Relaxed surfaces of HgGaS2Cl (I-4)

Miller indices refer to the conventional cell with roughly a = 5.6 Å, c = 33.1 Å. A slab's termination, or an adsorbate's site, needn't be the most stable one. Unless it was free, the lattice is the bulk crystal's, which may come from another functional.

A (001) slab (4 Cl, 4 Ga, 4 Hg and 8 S atoms), relaxed in r2SCAN+rVV10:
20
Lattice="5.7033 0 0 0 5.7033 0 0 0 26.9609" pbc="T T F"
Cl 4.236 1.169 7.04
Cl 1.468 4.535 7.04
Ga 0 0 8.064
S 1.267 1.583 9.245
S 4.437 4.12 9.245
Hg 2.852 0 10.213
Ga 0 2.852 10.646
S 4.355 1.517 11.939
S 1.348 4.186 11.939
Hg 0 0 13.48
Hg 2.852 2.852 13.48
S 1.517 1.348 15.022
S 4.186 4.355 15.022
Ga 2.852 0 16.315
Hg 0 2.852 16.748
S 4.12 1.267 17.716
S 1.583 4.437 17.716
Ga 0 0 18.897
Cl 1.169 1.468 19.921
Cl 4.535 4.236 19.921
